Relaxed structures from a DFT study of a vacancy of C next to a vacancy of C in SiC (F-43m)

They can include metastable forms and reference structures, such as a clean host or a free molecule. Learned potentials proposed many of the starting structures, and made any amorphous part.

A periodic cell (C126Si128), relaxed in r2SCAN:
254
Lattice="-8.7134 8.7134 8.7134 8.7134 -8.7134 8.7134 8.7134 8.7134 -8.7134" pbc="T T T"
Si 8.676 6.506 -6.499
Si 6.548 8.703 -6.534
C 9.817 7.582 -5.481
C 5.447 7.628 -5.443
C 7.626 9.796 -5.449
Si 10.894 6.527 -4.354
Si 8.711 8.703 -4.37
Si 8.704 4.35 -4.333
Si 6.522 6.542 -4.345
Si 4.353 8.729 -4.346
C 3.267 3.266 -3.267
C 7.62 3.267 -3.26
C 11.981 3.269 -3.267
C 5.441 5.446 -3.264
C 9.8 5.446 -3.265
C 3.267 7.631 -3.262
C 7.62 7.628 -3.27
C 5.431 9.827 -3.253
C 3.236 12.04 -3.219
Si 8.722 2.185 -2.172
Si 13.075 2.175 -2.176
Si 2.179 4.352 -2.173
Si 6.53 4.356 -2.172
Si 10.894 4.359 -2.173
Si 4.351 6.539 -2.173
Si 8.709 6.538 -2.174
Si 2.176 8.722 -2.172
Si 6.524 8.729 -2.175
Si 4.332 10.938 -2.154
C 7.645 1.106 -1.089
C 11.983 1.088 -1.087
C 1.092 3.258 -1.087
C 5.444 3.266 -1.089
C 9.809 3.273 -1.087
C 14.169 3.256 -1.086
C 3.265 5.445 -1.087
C 7.621 5.448 -1.089
C 1.089 7.627 -1.086
C 5.44 7.631 -1.089
C 9.796 7.629 -1.089
C 3.259 9.816 -1.081
C 1.166 16.259 -1.142
Si 8.719 0.005 0.003
Si 13.072 -0.002 0.003
Si 2.188 2.159 -0.01
Si 6.539 2.179 -0.001
Si 10.896 2.18 0.003
Si 0.002 4.348 0
Si 4.351 4.352 -0.002
Si 8.713 4.359 0.001
Si 2.175 6.534 0.002
Si 6.527 6.538 -0.001
Si 4.35 8.722 0.001
Si 2.169 10.893 0.009
C 7.637 -1.081 1.098
C 11.98 -1.084 1.095
C 1.106 1.054 1.071
C 5.455 1.093 1.088
C 9.807 1.093 1.091
C 14.17 1.079 1.093
C -1.084 3.255 1.091
C 3.265 3.258 1.086
C 7.624 3.27 1.087
C 11.986 3.266 1.091
C 1.086 5.442 1.091
C 5.436 5.445 1.081
C 9.801 5.449 1.088
C -1.089 7.621 1.088
C 3.264 7.627 1.089
C 7.614 7.631 1.084
C 1.082 9.802 1.096
C 5.434 9.814 1.091
C -1.104 11.977 1.11
C 3.239 11.97 1.123
C -1.055 16.296 1.075
Si 2.211 -0.078 2.095
Si 8.719 -2.175 2.187
Si 13.065 -2.175 2.182
Si 6.537 0.002 2.181
Si 10.892 0.011 2.189
Si 0.013 2.155 2.164
Si 4.355 2.164 2.171
Si 8.713 2.179 2.177
Si 13.074 2.182 2.188
Si 2.177 4.348 2.176
Si -2.18 4.351 2.184
Si 6.522 4.355 2.167
Si 10.891 4.359 2.178
Si -0.004 6.531 2.182
Si 4.352 6.534 2.175
Si 8.704 6.539 2.172
Si 2.176 8.71 2.182
Si 6.529 8.719 2.178
Si -0.009 10.878 2.187
Si 4.35 10.886 2.199
Si 2.173 13.032 2.221
C 3.262 1.051 3.239
C 7.6 5.446 3.245
C 3.254 14.167 3.248
C 7.646 -3.268 3.291
C 11.98 -3.265 3.27
C 5.454 -1.089 3.279
C 9.807 -1.083 3.277
C 7.626 1.092 3.271
C 11.978 1.107 3.285
C -3.277 3.277 3.283
C 1.086 3.255 3.262
C 5.439 3.262 3.264
C 9.797 3.27 3.262
C -1.097 5.444 3.274
C 3.267 5.442 3.266
C 1.09 7.621 3.267
C 5.439 7.625 3.264
C -1.092 9.8 3.27
C 3.264 9.795 3.281
C 1.068 11.977 3.282
C -1.102 14.138 3.28
Si 4.356 -0.007 4.35
Si 2.179 2.156 4.335
Si 8.689 4.359 4.326
Si 6.53 6.535 4.349
Si 8.724 -4.359 4.369
Si 13.063 -4.357 4.361
Si 6.542 -2.178 4.361
Si 10.892 -2.175 4.364
Si 8.713 0.006 4.362
Si -2.185 2.186 4.363
Si 6.529 2.175 4.354
Si 10.882 2.211 4.381
Si 4.356 4.35 4.354
Si -4.377 4.379 4.382
Si -0.006 4.351 4.357
Si -2.189 6.543 4.366
Si 2.178 6.53 4.356
Si 0.003 8.71 4.355
Si 4.357 8.707 4.363
Si -2.18 10.893 4.358
Si 2.183 10.883 4.368
Si 4.358 13.063 4.354
C 5.442 -3.269 5.443
C 3.264 -1.094 5.443
C 1.085 1.079 5.435
C 5.441 1.086 5.445
C 3.264 3.256 5.435
C 7.618 3.267 5.443
C 1.088 5.442 5.443
C 5.448 5.444 5.449
C 9.74 5.456 5.375
C -1.08 7.628 5.441
C 3.267 7.619 5.449
C 7.612 7.624 5.437
C -3.26 9.808 5.438
C 1.09 9.803 5.448
C 7.627 -5.452 5.452
C 9.81 -3.268 5.455
C 7.627 -1.088 5.452
C 9.8 1.1 5.457
C -1.105 3.277 5.455
C -3.295 5.469 5.473
C 5.446 9.799 5.45
Si 6.537 -4.363 6.535
Si 4.355 -2.182 6.535
Si 8.716 -2.179 6.539
Si 2.175 -0.002 6.532
Si 6.528 -0.006 6.534
Si -0.011 2.182 6.531
Si 4.353 2.175 6.53
Si 8.692 2.173 6.541
Si 6.537 4.349 6.533
Si 2.176 4.351 6.528
Si 0.001 6.534 6.534
Si 4.356 6.532 6.536
Si 8.728 6.545 6.512
Si -4.36 6.653 6.537
Si -2.147 8.735 6.529
Si 2.18 8.711 6.538
Si 6.542 8.707 6.535
Si -4.355 10.885 6.532
Si -2.205 4.379 6.554
Si 10.779 4.461 6.571
C 3.27 -3.269 7.626
C 7.625 -3.271 7.624
C 5.442 -1.094 7.624
C -1.107 1.107 7.627
C 3.265 1.088 7.621
C 7.61 1.082 7.627
C 1.087 3.266 7.618
C 5.444 3.269 7.624
C 3.265 5.444 7.621
C -1.086 5.451 7.627
C 7.643 5.453 7.637
C 1.09 7.625 7.624
C 5.448 7.62 7.627
C -3.198 7.674 7.617
C -5.435 9.791 7.613
C 7.652 9.764 7.629
C -3.317 3.327 7.655
C 9.768 3.257 7.652
Si -5.975 6.176 8.153
Si 6.556 -6.557 8.712
Si 4.363 -4.363 8.715
Si 2.176 -2.177 8.714
Si 6.535 -2.183 8.713
Si -0.011 0.011 8.712
Si 4.353 -0.003 8.711
Si 8.709 -0.003 8.715
Si -2.204 2.211 8.722
Si 2.175 2.18 8.709
Si 6.523 2.17 8.708
Si 8.67 4.319 8.718
Si -0.001 4.359 8.713
Si 4.351 4.359 8.71
Si -2.162 6.547 8.72
Si 2.177 6.537 8.715
Si 6.532 6.528 8.711
Si -8.631 8.636 8.681
Si -4.336 8.7 8.704
Si -4.394 4.461 8.825
C -5.394 7.545 9.725
C 5.448 -3.272 9.803
C 3.267 -1.089 9.801
C 1.086 1.093 9.797
C 5.443 1.09 9.801
C -1.084 3.27 9.808
C 3.265 3.273 9.795
C 1.09 5.449 9.804
C 5.442 5.446 9.804
C -3.198 5.456 9.864
Si 4.357 -2.179 10.89
Si 2.175 0.005 10.885
Si 6.536 -0.003 10.888
Si 0.001 2.179 10.891
Si 4.35 2.185 10.883
Si -2.148 4.359 10.915
Si 2.176 4.359 10.891
Si 6.511 4.35 10.9
Si -4.335 6.545 10.876
C 3.264 -3.263 11.977
C 1.08 -1.081 11.967
C 5.45 -1.086 11.971
C -1.093 1.092 11.978
C 3.267 1.106 11.96
C -3.265 3.267 11.986
C 1.09 3.27 11.98
C 5.437 3.267 11.984
Si 4.362 0.022 13.038
Si 2.171 -2.166 13.054
Si -0.003 0.002 13.067
Si -2.176 2.175 13.075
Si 2.178 2.179 13.065
C 3.274 -1.039 14.089
C 1.09 1.093 14.149
Si 2.187 -0.013 15.227
Si 0.007 2.164 15.249
